Relaxed surfaces of SiIn4SeTe3 (Pa-3)

Miller indices refer to the conventional cell with roughly a = 12.9 Å. A slab's termination, or an adsorbate's site, needn't be the most stable one. Unless it was free, the lattice is the bulk crystal's, which may come from another functional.

A (211) slab (64 In, 16 Se, 16 Si and 48 Te atoms), relaxed in r2SCAN+rVV10 with the first 66 atoms held:
144
Lattice="18.2814 0 0 0 22.3901 0 0 0 27.738" pbc="T T F"
Te 8.262 4.699 11.596
In 11.235 13.232 11.578
In 7.091 13.306 11.604
In 10.077 20.696 11.55
In 14.313 20.77 11.578
Si 9.141 0.755 11.734
In 16.742 1.694 11.899
Se 12.308 4.305 12.041
Te 6.978 8.676 11.952
In 0.045 19.968 12.065
Se 9.141 11.768 12.248
In 15.251 12.504 12.171
Si 11.862 15.682 12.298
Te 8.191 18.636 12.305
In 2.476 0.893 12.388
Te 14.661 7.241 12.447
Te 0.579 14.704 12.438
In 6.62 0.893 12.465
Te 12.832 11.173 12.835
Si 16.432 21.635 12.801
In 10.725 2.423 13.006
Te 2.741 8.676 12.955
Se 16.878 10.622 13.059
Te 12.182 19.626 13.128
In 0 5.843 13.174
In 2.986 13.306 13.227
In 9.742 16.547 13.522
Te 15.873 17.691 13.494
In 4.526 6.57 13.622
In 5.507 16.548 13.601
Te 10.67 7.686 13.655
Te 5.149 21.178 13.677
Te 1.829 18.636 13.828
Te 16.452 3.754 13.91
Te 13.132 1.213 14.061
In 12.774 5.842 14.137
Te 7.612 14.704 14.083
In 13.756 15.82 14.116
Te 2.408 4.699 14.244
In 8.539 5.843 14.216
In 15.295 9.084 14.511
Te 6.099 2.764 14.61
In 0 16.547 14.564
Se 1.404 11.768 14.679
In 7.556 19.968 14.732
Te 15.54 13.714 14.783
Si 1.849 0.755 14.937
Te 5.449 11.217 14.903
Te 17.702 7.686 15.3
Te 3.62 15.15 15.291
In 11.662 21.497 15.273
Te 10.091 3.754 15.433
Si 6.42 6.708 15.44
In 15.805 21.497 15.35
Se 9.141 10.622 15.49
In 3.031 9.886 15.567
In 18.237 2.423 15.673
Se 5.974 18.085 15.697
Te 11.303 13.714 15.786
In 1.54 20.696 15.84
Si 9.141 21.635 16.004
In 11.19 9.084 16.134
Te 10.02 17.691 16.142
In 3.969 1.62 16.16
In 8.204 1.694 16.188
In 7.047 9.158 16.16
Te 5.373 14.98 7.172
Te 12.306 16.198 7.597
Te 10.622 4.001 8.129
Te 1.406 14.958 8.277
Te 4.341 8.229 8.831
In 13.425 14.072 8.836
Te 11.536 12.102 8.996
In 3.794 13.704 9.014
Te 15.216 10.292 9.204
Si 11.094 8.233 9.275
Se 10.51 19.46 9.34
In 6.221 16.186 9.5
Te 14.365 18.814 9.554
In 17.91 13.284 9.736
In 9.438 2.402 9.827
Te 1.144 10.999 9.846
Te 8.656 15.083 9.98
Se 15.247 2.912 10.079
In 11.873 17.371 10.136
Se 18.243 18.14 10.099
In 17.075 4.602 10.173
Si 15.577 14.264 10.278
In 10.779 5.851 10.407
In 6.217 6.532 10.403
In 2.5 6.811 10.489
Te 2.09 21.201 10.491
Te 0.851 2.582 10.71
In 13.103 9.192 10.688
In 17.286 9.347 10.738
In 1.939 16.481 10.684
Si 18.192 6.847 10.776
In 16.032 16.823 10.788
In 9.635 9.535 10.942
Se 4.646 1.564 10.983
In 4.549 10.022 11.138
Si 4.575 12.624 11.248
Si 4.486 17.076 11.224
Se 4.311 5.073 11.346
In 3.986 19.551 11.711
In 14.296 2.839 16.027
Se 13.97 17.317 16.392
Si 13.796 5.314 16.514
Si 13.706 9.766 16.49
In 13.733 12.368 16.6
In 8.646 12.855 16.796
Se 13.636 20.826 16.755
In 2.249 5.567 16.95
In 0.996 13.043 17
Si 0.09 15.543 16.962
Te 17.43 19.808 17.028
In 16.342 5.909 17.054
In 5.178 13.198 17.05
Te 16.191 1.189 17.247
In 15.781 15.579 17.249
In 12.064 15.858 17.335
In 7.502 16.539 17.331
Si 2.704 8.126 17.46
Se 0.038 4.25 17.639
In 6.408 5.019 17.602
In 1.206 17.788 17.565
Se 3.035 19.478 17.659
Te 9.625 7.307 17.758
Te 17.138 11.391 17.892
In 8.844 19.988 17.911
In 0.371 9.107 18.002
Te 3.916 3.576 18.184
In 12.06 6.204 18.238
Se 7.771 2.93 18.398
Te 3.065 12.098 18.534
Si 7.188 14.157 18.463
In 14.487 8.686 18.724
Te 6.746 10.288 18.742
In 4.856 8.318 18.902
Te 13.941 14.161 18.907
Te 16.876 7.433 19.461
Te 7.66 18.389 19.609
Te 5.975 6.192 20.141
Te 12.909 7.41 20.566

A (211) slab (96 In, 24 Se, 24 Si and 72 Te atoms), relaxed in r2SCAN+rVV10 with the first 62 atoms held:
216
Lattice="18.2814 0 0 0 22.3901 0 0 0 33.0154" pbc="T T F"
Te 2.408 4.699 14.244
In 8.539 5.843 14.216
In 15.295 9.084 14.511
Te 6.099 2.764 14.61
In 0 16.547 14.564
Se 1.404 11.768 14.679
In 7.556 19.968 14.732
Te 15.54 13.714 14.783
Si 1.849 0.755 14.937
Te 5.449 11.217 14.903
Te 17.702 7.686 15.3
Te 3.62 15.15 15.291
In 11.662 21.497 15.273
Te 10.091 3.754 15.433
Si 6.42 6.708 15.44
In 15.805 21.497 15.35
Se 9.141 10.622 15.49
In 3.031 9.886 15.567
In 18.237 2.423 15.673
Se 5.974 18.085 15.697
Te 11.303 13.714 15.786
In 1.54 20.696 15.84
Si 9.141 21.635 16.004
In 11.19 9.084 16.134
Te 10.02 17.691 16.142
In 3.969 1.62 16.16
In 8.204 1.694 16.188
In 7.047 9.158 16.16
In 13.711 2.603 16.508
Si 13.711 5.198 16.508
Si 13.711 9.728 16.508
In 13.711 12.324 16.508
Se 13.711 16.939 16.508
Se 13.711 20.377 16.508
In 0.937 13.232 16.828
In 2.094 5.769 16.856
In 16.232 5.842 16.882
In 5.172 13.307 16.855
Te 17.402 19.626 16.873
Si 0 15.682 17.011
Te 16.119 1.213 17.229
In 7.601 16.621 17.176
In 9.186 12.504 17.343
Se 3.167 19.231 17.318
In 6.11 5.041 17.448
Se 0 4.305 17.526
Si 2.721 8.218 17.575
Te 17.331 11.173 17.583
Te 9.72 7.241 17.715
In 11.617 15.82 17.665
In 15.76 15.82 17.743
Te 5.52 22.167 17.725
Te 3.691 3.71 18.112
Si 7.291 14.172 18.079
Te 11.882 1.213 18.232
Se 7.737 3.159 18.336
In 1.584 17.349 18.283
Te 3.041 12.163 18.406
In 12.127 5.842 18.504
In 9.141 20.77 18.452
In 0.602 9.084 18.799
Te 6.733 10.227 18.771
Te 5.384 15.035 7.199
Te 12.326 16.089 7.452
Te 10.546 3.899 8.123
Te 1.396 14.968 8.308
In 13.504 14.029 8.748
Te 4.478 8.374 8.889
Te 11.639 12.019 8.941
In 3.794 13.764 9.035
Se 10.514 19.336 9.14
Si 11.078 8.285 9.267
Te 15.225 10.313 9.267
In 6.205 16.282 9.512
Te 14.46 18.686 9.607
Te 1.198 10.967 9.844
In 17.943 13.234 9.758
In 9.41 2.373 9.945
Se 15.258 3.03 9.946
Te 8.722 15.3 9.926
In 11.934 17.295 9.96
In 17.225 4.567 10.149
Se 18.249 18.112 10.11
In 10.815 5.849 10.276
Si 15.59 14.138 10.298
Te 0.814 2.403 10.55
In 6.259 6.787 10.534
In 2.554 6.881 10.465
Te 2.233 21.279 10.543
In 13.053 9.253 10.705
In 17.328 9.302 10.728
In 1.975 16.506 10.716
Si 18.258 6.829 10.776
In 16.085 16.678 10.805
Se 4.728 1.711 10.878
In 9.608 9.479 11.016
In 4.659 10.165 11.182
Se 4.391 5.189 11.338
Si 4.684 12.759 11.255
Si 4.502 17.132 11.287
In 10.072 20.572 11.296
Te 8.248 4.907 11.422
In 11.328 13.197 11.471
In 7.229 13.497 11.485
In 16.616 1.657 11.716
Si 9.157 0.656 11.836
Se 12.256 4.231 11.924
In 4.034 19.607 11.864
In 0.087 20.064 11.943
In 14.546 20.091 11.996
Si 11.832 15.719 12.149
Se 9.148 11.823 12.152
In 15.193 12.338 12.154
Te 7.003 8.846 12.258
Te 8.118 18.676 12.316
In 6.588 0.961 12.405
In 2.662 1.119 12.382
Te 14.645 7.301 12.404
Te 0.634 14.673 12.441
Si 16.434 21.648 12.797
Te 2.816 8.732 12.88
Se 16.928 10.58 13.044
Te 12.774 11.137 12.951
In 10.791 2.363 13.087
In 18.252 5.868 13.211
Te 12.024 19.594 13.157
In 3.043 13.276 13.251
In 9.728 16.545 13.431
Te 15.847 17.657 13.499
In 5.539 16.5 13.63
In 4.483 6.532 13.69
Te 10.687 7.643 13.701
Te 16.467 3.696 13.844
Te 1.792 18.674 13.796
Te 5.177 21.272 13.821
Te 13.178 1.172 14.043
In 12.886 5.774 14.022
Te 7.639 14.673 14.094
In 13.663 15.757 14.09
Te 1.502 0.254 18.921
In 13.759 21.56 18.925
In 14.536 9.153 18.994
Te 14.244 13.755 18.973
Te 10.955 11.23 19.172
Te 3.963 16.045 19.194
Te 7.349 18.643 19.22
Te 16.735 7.284 19.315
In 4.658 8.395 19.326
In 3.601 20.817 19.385
Te 11.575 19.66 19.516
In 17.694 20.772 19.585
In 6.098 1.65 19.764
In 9.17 9.059 19.805
In 16.631 12.563 19.929
Te 15.398 17.723 19.858
Se 10.494 4.347 19.971
Te 14.648 3.79 20.064
Te 6.324 6.194 20.136
Si 10.988 15.669 20.218
Te 8.507 0.253 20.574
Te 12.777 7.626 20.612
In 6.479 13.808 20.633
In 2.552 13.966 20.611
Te 1.023 18.64 20.699
Te 2.137 6.081 20.757
In 12.229 2.588 20.861
Se 18.274 3.104 20.863
Si 15.59 21.597 20.866
In 12.876 17.225 21.02
Se 15.166 10.696 21.092
In 9.054 17.253 21.073
Si 18.265 14.27 21.179
In 5.107 17.71 21.151
In 10.806 13.269 21.299
In 1.912 1.43 21.53
In 16.094 1.73 21.544
Te 0.893 10.02 21.593
Se 4.75 9.738 21.677
In 17.35 16.744 21.72
Si 4.639 20.185 21.729
Si 4.457 2.167 21.761
In 4.482 4.762 21.834
In 17.815 5.447 22
Se 4.413 13.216 22.137
Si 9.164 8.098 22.239
In 11.337 20.638 22.21
In 10.094 5.624 22.288
In 14.369 5.673 22.311
In 7.166 20.811 22.3
In 2.882 8.14 22.482
Te 8.326 12.524 22.466
Te 6.908 16.038 22.473
In 6.587 8.045 22.551
Si 11.833 0.788 22.718
In 16.608 9.077 22.739
In 10.197 10.36 22.866
Se 9.173 19.205 22.905
Se 12.164 11.896 23.07
In 18.012 12.554 23.071
In 15.488 20.022 23.055
Te 0.419 22.017 23.09
Te 7.943 3.96 23.172
In 9.479 1.692 23.257
Te 12.962 18.631 23.408
In 2.936 21.035 23.504
Te 12.197 4.613 23.749
Si 16.344 6.641 23.749
Se 16.908 17.981 23.875
In 5.347 1.162 23.98
Te 15.783 2.908 24.074
Te 4.663 6.553 24.126
In 13.918 0.898 24.267
Te 7.745 22.349 24.708
Te 16.876 11.028 24.893
Te 15.096 21.228 25.563
Te 3.757 22.282 25.816

A (210) slab (64 In, 16 Se, 16 Si and 48 Te atoms), relaxed in r2SCAN+rVV10 with the first 48 atoms held:
144
Lattice="12.9269 0 0 0 28.9055 0 0 0 25.9829" pbc="T T F"
In 7.094 13.82 11.087
In 12.296 28.273 11.087
Te 0.857 8.243 11.275
Te 5.606 22.696 11.275
Te 9.907 9.811 11.406
Te 9.483 24.264 11.406
In 3.657 7.797 11.736
Se 0.992 12.006 11.66
In 2.806 22.25 11.736
Se 5.471 26.459 11.66
Si 5.156 2.306 11.855
Si 1.308 16.759 11.855
In 10.121 7.036 12.117
In 3.592 11.901 12.117
In 9.27 21.489 12.117
In 2.871 26.354 12.117
Te 7.321 6.399 12.197
Te 12.07 20.852 12.197
Si 5.156 9.808 12.407
Si 1.308 24.261 12.407
Te 9.907 3.108 12.453
Te 9.483 17.561 12.453
In 7.158 3.611 12.951
In 0.694 5.061 13.032
In 12.233 18.063 12.951
In 5.769 19.514 13.032
Te 3.444 5.564 13.53
Te 3.02 20.016 13.53
Si 7.771 13.317 13.576
Si 11.619 27.769 13.576
Te 0.857 2.273 13.786
Te 5.606 16.725 13.786
In 3.657 1.636 13.866
In 9.335 11.223 13.866
In 2.806 16.088 13.866
In 10.056 25.676 13.866
Si 11.619 6.366 14.128
Si 7.771 20.819 14.128
In 10.121 0.874 14.246
In 9.27 15.327 14.246
Se 11.934 11.118 14.323
Se 7.456 25.571 14.323
Te 3.02 13.313 14.577
Te 3.444 27.766 14.577
Te 7.321 0.428 14.708
Te 12.07 14.881 14.708
In 5.833 9.304 14.896
In 0.631 23.757 14.896
Si 7.58 24.984 7.435
Si 11.798 10.526 7.545
Te 3.345 16.656 7.71
Te 3.431 2.458 7.772
Te 5.026 0.221 7.879
In 1.014 0.737 8.029
Te 0.355 13.925 8.037
Si 9.018 4.495 8.098
In 0.552 16.75 8.073
Si 11.268 18.018 8.055
In 2.673 27.396 8.271
Se 7.55 8.294 8.394
Se 11.825 22.632 8.432
In 10.218 8.585 8.461
In 3.15 13.736 8.529
In 9.149 23.15 8.519
Te 3.532 10.961 8.569
Te 3.014 24.726 8.564
In 1.018 6.521 8.679
In 9.081 26.505 8.892
Te 11.967 26.469 8.914
Te 7.367 12.032 8.956
In 10.266 11.961 9.097
Te 2.577 20.641 9.227
Te 4.366 6.294 9.322
Se 7.544 15.734 9.326
Te 8.472 20.519 9.33
In 7.207 5.843 9.414
In 0.799 10.473 9.406
In 11.871 20.147 9.415
In 5.753 24.96 9.391
Te 10.796 5.91 9.472
In 5.531 20.579 9.535
Se 12.011 1.555 9.594
In 9.427 2.42 9.672
In 9.932 16.488 9.767
In 3.025 17.989 10.303
In 3.579 3.82 10.477
Se 1.041 4.298 10.525
In 7.093 9.747 10.583
In 12.293 24.158 10.595
Te 8.598 28.685 10.598
Se 5.647 18.279 10.655
In 5.763 0.034 10.773
In 0.484 14.438 10.918
Te 2.189 28.786 10.893
Te 4.268 14.431 11.041
Te 10.634 13.963 11.096
Te 10.731 23.146 14.942
Te 4.171 23.614 14.887
Te 8.652 8.791 15.09
In 6.947 23.139 15.065
In 12.227 8.638 15.21
Se 12.11 19.299 15.328
Te 2.135 8.892 15.385
In 5.829 13.419 15.388
In 0.629 27.83 15.4
Se 7.504 4.374 15.458
In 10.043 4.851 15.506
In 9.488 19.588 15.68
In 3.468 21.089 16.216
In 2.964 6.252 16.31
Se 5.548 7.117 16.389
In 11.994 16.998 16.447
Te 4.333 2.762 16.511
In 0.743 2.828 16.569
In 12.217 12.617 16.592
In 5.408 17.43 16.568
In 7.263 27.104 16.577
Te 10.829 2.378 16.661
Te 2.008 17.058 16.653
Se 1.08 21.843 16.657
Te 9.04 16.936 16.756
In 3.802 25.616 16.886
Te 0.904 25.545 17.027
In 2.618 11.072 17.091
Te 5.504 11.109 17.069
In 7.482 2.151 17.304
Te 9.478 12.851 17.419
Te 9.996 26.616 17.414
In 3.755 0.087 17.522
In 2.686 14.427 17.464
In 9.613 23.841 17.454
Se 1.086 0.378 17.589
Se 5.362 14.945 17.551
In 9.137 10.181 17.712
Si 2.555 4.177 17.884
Si 4.805 19.56 17.928
In 7.016 20.827 17.91
Te 6.818 23.652 17.946
In 7.477 7.935 17.954
Te 11.49 8.45 18.103
Te 9.895 6.214 18.211
Te 9.809 20.921 18.273
Si 5.335 27.051 18.437
Si 1.116 12.593 18.548

A (100) slab (32 In, 8 Se, 8 Si and 24 Te atoms), relaxed in r2SCAN+rVV10:
72
Lattice="12.9269 0 0 0 12.9269 0 0 0 26.8426" pbc="T T F"
Te 8.679 0.852 6.789
Te 10.711 7.315 6.789
In 11.271 0.576 7.601
In 8.119 7.039 7.601
Te 12.09 3.255 7.79
Te 7.3 9.718 7.79
In 9.22 3.186 8.164
In 10.17 9.649 8.164
Se 5.381 1.264 8.672
Se 1.082 7.728 8.672
Si 7.658 5.016 9.082
Si 11.733 11.48 9.082
Te 2.871 4.329 9.242
Te 3.592 10.793 9.242
In 5.5 3.623 9.645
In 0.963 10.087 9.645
In 3.345 0.503 9.969
In 3.119 6.967 9.969
In 12.454 2.987 10.647
In 6.936 9.45 10.647
In 9.349 5.828 10.922
In 10.042 12.291 10.922
Se 11.981 5.587 11.029
Se 7.409 12.05 11.029
Te 9.686 2.218 11.079
Te 9.704 8.682 11.079
Si 1.401 1.355 11.53
Si 5.063 7.819 11.53
Te 5.675 3.113 12.476
Te 0.789 9.577 12.476
In 2.864 2.962 12.911
In 3.599 9.426 12.911
Te 2.22 5.72 13.164
In 5.816 5.874 13.174
Te 4.244 12.183 13.164
In 0.648 12.337 13.174
Te 8.683 5.72 13.679
In 12.279 5.874 13.668
Te 10.707 12.183 13.679
In 7.111 12.337 13.668
In 9.328 2.962 13.931
In 10.063 9.426 13.931
Te 12.138 3.113 14.367
Te 7.252 9.577 14.367
Si 7.864 1.355 15.313
Si 11.526 7.819 15.313
Te 3.223 2.218 15.764
Se 5.518 5.587 15.813
Te 3.241 8.682 15.764
Se 0.946 12.05 15.813
In 2.885 5.828 15.92
In 3.578 12.291 15.92
In 5.991 2.987 16.195
In 0.472 9.45 16.195
In 9.808 0.503 16.874
In 9.582 6.967 16.874
In 11.964 3.623 17.197
In 7.427 10.087 17.197
Te 9.335 4.329 17.601
Te 10.056 10.793 17.601
Si 1.194 5.016 17.761
Si 5.269 11.48 17.761
Se 11.845 1.264 18.17
Se 7.545 7.728 18.17
In 2.756 3.186 18.679
In 3.707 9.649 18.679
Te 5.626 3.255 19.052
Te 0.837 9.718 19.052
In 4.808 0.576 19.242
In 1.656 7.039 19.242
Te 2.216 0.852 20.054
Te 4.248 7.315 20.054

A (111) slab (64 In, 16 Se, 16 Si and 48 Te atoms), relaxed in r2SCAN+rVV10 with the first 60 atoms held:
144
Lattice="18.2814 0 0 9.1407 15.8322 0 0 0 28.7159" pbc="T T F"
Si 20.131 6.345 11.679
Si 13.711 11.058 11.679
Si 21.003 14.261 11.679
In 18.237 8.163 11.817
In 20.376 11.712 11.817
In 16.232 11.79 11.817
Te 15.873 0.722 12.136
Te 1.829 1.725 12.136
Te 9.72 13.386 12.136
In 7.556 3.281 12.545
In 11.662 4.903 12.545
In 8.204 7.648 12.545
In 22.25 7.569 12.544
In 13.711 8.611 12.544
In 18.883 15.485 12.544
In 15.805 4.929 12.618
In 24.391 11.223 12.618
In 14.648 15.512 12.618
Se 18.281 10.555 12.937
Si 9.141 5.277 13.189
In 19.821 4.337 13.346
In 12.127 12.331 13.346
In 22.897 14.997 13.346
In 0 0 13.527
Te 16.119 7.541 13.688
Te 21.973 10.189 13.688
Te 16.752 13.934 13.688
Se 5.974 1.828 14.083
Se 13.711 4.259 14.083
Se 7.737 9.744 14.083
Te 10.02 1.605 14.633
Te 5.52 6.353 14.633
Te 11.882 7.875 14.633
Te 17.402 3.673 14.678
Te 24.681 13.235 14.678
Te 12.761 14.757 14.678
Se 13.711 1.018 15.229
Se 3.167 3.449 15.229
Se 10.544 11.365 15.229
Te 19.811 7.175 15.623
Te 14.59 10.92 15.623
Te 20.444 13.569 15.623
In 9.141 5.277 15.784
In 7.601 0.941 15.965
In 13.666 6.113 15.965
In 6.155 8.779 15.965
Si 0 0 16.122
Se 18.281 10.555 16.375
In 11.617 0.348 16.693
In 3.634 5.598 16.693
In 12.172 9.887 16.693
In 15.76 0.374 16.766
In 1.584 1.996 16.766
In 17.68 5.625 16.767
In 22.852 12.499 16.767
In 10.077 13.462 16.766
In 14.313 13.541 16.767
Te 7.312 3.553 17.175
Te 11.549 4.556 17.175
Te 8.562 7.724 17.175
Te 19.16 6.907 7.198
Te 14.683 11.618 7.198
Te 21.001 13.14 7.198
Te 5.975 3.339 7.283
Te 12.402 3.505 7.283
Te 9.045 8.988 7.283
Se 10.856 1.454 7.661
Se 4.972 5.704 7.661
Se 11.594 8.675 7.661
In 18.281 10.555 7.766
Te 14.612 0.312 8.169
Te 2.105 3.022 8.169
Te 10.705 12.498 8.169
Se 0 0 8.826
In 17.157 6.27 8.95
In 22.554 11.723 8.95
In 15.133 13.671 8.95
In 20.751 5.632 9.137
In 12.783 10.878 9.137
In 21.31 15.155 9.137
In 4.518 2.088 9.387
In 14.214 2.869 9.387
In 8.69 10.875 9.387
In 10.101 2.932 9.677
In 6.629 5.618 9.677
In 10.692 7.282 9.677
Te 16.372 8.826 9.728
Te 20.734 9.765 9.728
Te 17.739 13.073 9.728
In 18.341 2.366 10.018
In 11.16 14.598 10.018
In 25.344 14.701 10.018
Si 16.388 4.104 10.194
Si 9.141 5.277 10.213
Si 24.815 12.141 10.194
Si 13.641 15.42 10.194
Te 8.124 1.155 10.728
Te 13.219 6.458 10.728
Te 6.079 8.219 10.728
Te 12.25 2.304 11.418
Te 5.011 4.072 11.418
Te 10.161 9.457 11.418
In 20.386 9.27 17.428
In 16.117 9.374 17.428
In 18.342 13.02 17.428
Si 15.555 6.799 17.683
Si 22.897 10.071 17.683
Si 16.392 14.794 17.683
Te 3.939 1.132 18.226
Te 15.332 2.845 18.226
Te 8.152 11.855 18.226
Te 19.278 4.067 18.59
Te 12.164 12.936 18.59
Te 23.402 14.662 18.59
Si 10.859 0.975 19.146
Si 4.555 5.941 19.146
Si 12.008 8.917 19.146
In 9.049 2.878 19.335
In 11.265 6.397 19.335
In 7.109 6.557 19.335
In 12.781 2.679 19.41
In 5.07 3.424 19.41
In 9.571 9.73 19.41
Te 19.098 7.958 19.772
Te 15.624 11.146 19.772
Te 20.122 12.561 19.772
In 18.281 10.555 20.113
In 17.443 2.477 20.197
In 15.428 5.789 20.152
In 23.835 10.466 20.152
In 25.696 13.867 20.197
In 11.705 15.32 20.197
In 15.581 15.409 20.152
Se 9.141 5.277 20.494
In 21.979 8.131 20.558
In 14.334 8.564 20.558
In 18.532 14.969 20.558
Si 0 0 20.661
Te 6.914 2.215 21.17
Te 12.906 4.88 21.17
Te 7.602 8.737 21.17
Se 16.947 4.496 21.753
Se 24.195 12.428 21.753
Se 13.702 14.74 21.753

A (110) slab (64 In, 16 Se, 16 Si and 48 Te atoms), relaxed in r2SCAN+rVV10 with the first 90 atoms held:
144
Lattice="12.9269 0 0 0 18.2814 0 0 0 34.5216" pbc="T T F"
Te 9.907 2.408 11.74
In 3.592 4.615 11.754
Te 5.606 9.72 11.811
Te 0.857 0.879 12.111
In 2.806 9.141 12.089
In 3.592 14.648 12.646
In 3.657 0.602 12.69
Si 5.156 2.721 12.69
Si 7.771 6.42 12.69
In 9.27 8.539 12.69
Se 11.934 12.308 12.69
In 9.335 12.774 12.735
Se 0.992 15.115 12.69
In 10.121 0 13.292
Te 12.07 8.262 13.269
In 9.335 4.526 13.627
Te 3.02 6.733 13.641
Te 7.321 17.702 13.569
Se 11.934 4.57 14.094
Te 2.201 10.97 14.22
In 5.833 11.19 14.23
In 5.769 7.047 14.275
Te 8.664 10.67 14.52
Si 5.156 13.711 14.54
In 12.296 10.68 14.74
In 0.694 16.697 14.785
Te 9.907 14.661 14.853
Te 3.444 17.331 15.099
In 5.833 3.031 15.212
In 7.158 15.295 15.167
Si 11.619 0 15.412
Te 2.201 3.041 15.432
In 12.296 2.521 15.721
Te 8.664 2.741 15.732
In 12.233 6.664 15.676
Se 5.471 9.141 15.857
Te 9.483 6.978 16.311
In 2.871 9.186 16.324
Te 0.857 14.29 16.382
Te 5.606 5.449 16.682
In 3.657 13.711 16.659
In 2.871 0.937 17.216
Se 5.471 1.404 17.261
In 2.806 5.172 17.261
Si 1.308 7.291 17.261
Si 11.619 10.99 17.261
In 10.121 13.109 17.261
Se 7.456 16.878 17.261
In 10.056 17.345 17.306
Te 7.321 12.832 17.84
In 9.27 4.57 17.862
Te 12.07 3.991 18.14
In 10.056 9.096 18.198
Te 3.444 11.303 18.211
Se 7.456 9.141 18.664
In 0.694 11.617 18.845
Te 4.263 15.54 18.79
In 0.631 15.76 18.8
Si 1.308 0 19.11
Te 10.726 15.24 19.09
In 7.094 15.251 19.31
Te 9.483 0.95 19.423
In 5.769 2.986 19.355
In 12.233 1.584 19.737
Te 3.02 3.62 19.669
In 0.631 7.601 19.782
Si 7.771 4.57 19.982
Te 4.263 7.612 20.002
In 7.158 11.235 20.247
In 7.094 7.091 20.292
Te 10.726 7.312 20.302
Se 0.992 13.711 20.428
Te 9.907 11.549 20.881
In 3.592 13.756 20.894
Te 5.606 0.579 20.952
In 2.806 0 21.229
Te 0.857 10.02 21.252
Se 11.934 3.167 21.831
In 3.592 5.507 21.786
Se 0.992 5.974 21.831
In 3.657 9.742 21.831
Si 5.156 11.862 21.831
Si 7.771 15.56 21.831
In 9.27 17.68 21.831
In 9.335 3.634 21.876
In 10.121 9.141 22.433
Te 12.07 17.402 22.41
Te 7.321 8.562 22.71
In 9.335 13.666 22.768
Te 3.02 15.873 22.781
Te 9.498 16.026 6.947
Si 11.566 1.841 7.694
Se 5.445 10.613 7.883
Te 7.261 3.827 8.617
In 9.986 18.204 8.622
In 10.1 3.731 8.722
In 3.181 10.373 8.933
Te 12.44 13.391 8.876
In 9.82 14.305 9.068
Se 7.367 0.02 9.394
Te 10.385 6.379 9.512
Te 4.207 6.414 9.63
In 12.819 2.397 9.888
In 5.99 12.046 10.015
Si 1.144 9.301 10.109
In 0.101 6.895 10.157
Te 3.33 13.041 10.22
Te 9.424 10.103 10.286
In 6.799 5.969 10.359
In 12.09 11.022 10.402
In 0.617 16.657 10.712
Si 7.898 13.722 10.754
Te 4.118 16.771 10.815
Se 1.024 4.548 10.906
In 7.114 2.108 10.97
Te 10.717 16.611 11.004
In 7.045 16.249 11.059
Te 2.21 1.67 23.518
In 5.882 2.033 23.463
Se 11.903 13.733 23.616
In 5.813 16.174 23.551
Te 8.809 1.511 23.706
In 12.31 1.625 23.81
Si 5.029 4.56 23.767
In 0.837 7.259 24.12
Te 3.503 8.178 24.235
In 6.128 12.312 24.163
Te 9.597 5.24 24.301
Si 11.783 8.981 24.413
In 12.826 11.387 24.365
In 6.937 6.236 24.507
In 0.108 15.884 24.633
Te 8.72 11.867 24.891
Te 2.542 11.902 25.009
Se 5.56 18.261 25.128
In 3.107 3.977 25.454
Te 0.487 4.89 25.645
In 9.746 7.908 25.589
In 2.826 14.551 25.8
In 2.941 0.078 25.899
Te 5.666 14.454 25.904
Se 7.482 7.669 26.638
Si 1.361 16.44 26.827
Te 3.429 2.255 27.575
